Relaxed structures: Fm-3m Ag(100) on Fm-3m KBr(100)

5 cells of Ag(100) on 2 of KBr(100), with [031] along [001]; the film is strained by +1.4% and +1.4% in the plane and −2.0% along its normal. The learned potential PET-MAD placed the film on the substrate, for up to three pairs of terminations. DFT then relaxed up to 6 Å on each side of the interface, with the rest of the substrate held and the rest of the film rigid, and the same atoms of each slab alone.

The interface (Ag30Br12K12), relaxed in r2SCAN+rVV10:
54
Lattice="4.6282 4.6282 0 -4.6282 4.6282 0 0 0 43.2" pbc="T T F"
Br 0 4.626 6.938
Br 0 9.254 6.938
K -2.313 2.314 6.955
K -2.313 6.942 6.955
Br 2.309 2.313 10.219
K -4.617 4.636 10.209
K 0.012 4.636 10.209
Br 2.309 6.941 10.219
Br 0 0 13.489
K -2.314 2.314 13.489
K 2.314 2.314 13.489
Br 0 4.628 13.489
K 0 0 16.762
Br -2.314 2.314 16.762
Br 2.314 2.314 16.762
K 0 4.628 16.762
Br 0 0.013 19.995
K -2.319 2.321 20.031
K 2.306 2.335 20.03
Br -0.014 4.644 20.014
K 0.002 0.019 23.235
Br 2.299 2.361 23.291
K -0.027 4.666 23.282
Br 2.304 6.951 23.294
Ag 0.951 2.976 26.302
Ag -1.831 3.93 26.317
Ag 1.902 5.767 26.272
Ag -0.89 6.712 26.292
Ag 0.039 0.216 26.448
Ag 0.042 4.849 28.24
Ag -0.901 2.09 28.298
Ag 2.785 3.918 28.291
Ag -2.717 5.78 28.305
Ag 0.964 7.591 28.295
Ag 0.035 0.216 30.289
Ag 0.955 2.997 30.296
Ag -1.814 3.924 30.295
Ag 1.884 5.767 30.298
Ag -0.887 6.695 30.296
Ag -0.891 2.068 32.295
Ag 2.812 3.92 32.295
Ag 0.035 4.845 32.295
Ag -2.742 5.771 32.295
Ag 0.961 7.622 32.295
Ag 0.032 0.215 34.307
Ag 0.958 2.992 34.307
Ag -1.819 3.918 34.307
Ag 1.883 5.769 34.307
Ag -0.894 6.695 34.307
Ag -0.894 2.068 36.271
Ag 2.808 3.919 36.271
Ag 0.031 4.845 36.271
Ag -2.745 5.771 36.271
Ag 0.957 7.622 36.271

The strained slab of Fm-3m Ag(100) alone (Ag30), relaxed in r2SCAN+rVV10:
30
Lattice="4.6282 4.6282 0 -4.6282 4.6282 0 0 0 23.04" pbc="T T F"
Ag 0.036 0.214 6.543
Ag 0.962 2.991 6.543
Ag -1.815 3.916 6.543
Ag 1.888 5.768 6.543
Ag -0.889 6.693 6.543
Ag -0.889 2.064 8.508
Ag 2.814 3.915 8.508
Ag 0.037 4.841 8.508
Ag -2.74 5.766 8.508
Ag 0.962 7.618 8.508
Ag 0.038 0.212 10.519
Ag 0.963 2.989 10.519
Ag -1.813 3.914 10.519
Ag 1.889 5.766 10.519
Ag -0.888 6.691 10.519
Ag -0.886 2.063 12.521
Ag 2.816 3.914 12.521
Ag 0.039 4.84 12.521
Ag -2.738 5.766 12.521
Ag 0.965 7.617 12.521
Ag 0.036 0.21 14.533
Ag 0.962 2.987 14.533
Ag -1.815 3.913 14.533
Ag 1.887 5.764 14.533
Ag -0.889 6.689 14.533
Ag -0.89 2.063 16.497
Ag 2.812 3.914 16.497
Ag 0.036 4.84 16.497
Ag -2.741 5.766 16.497
Ag 0.961 7.617 16.497
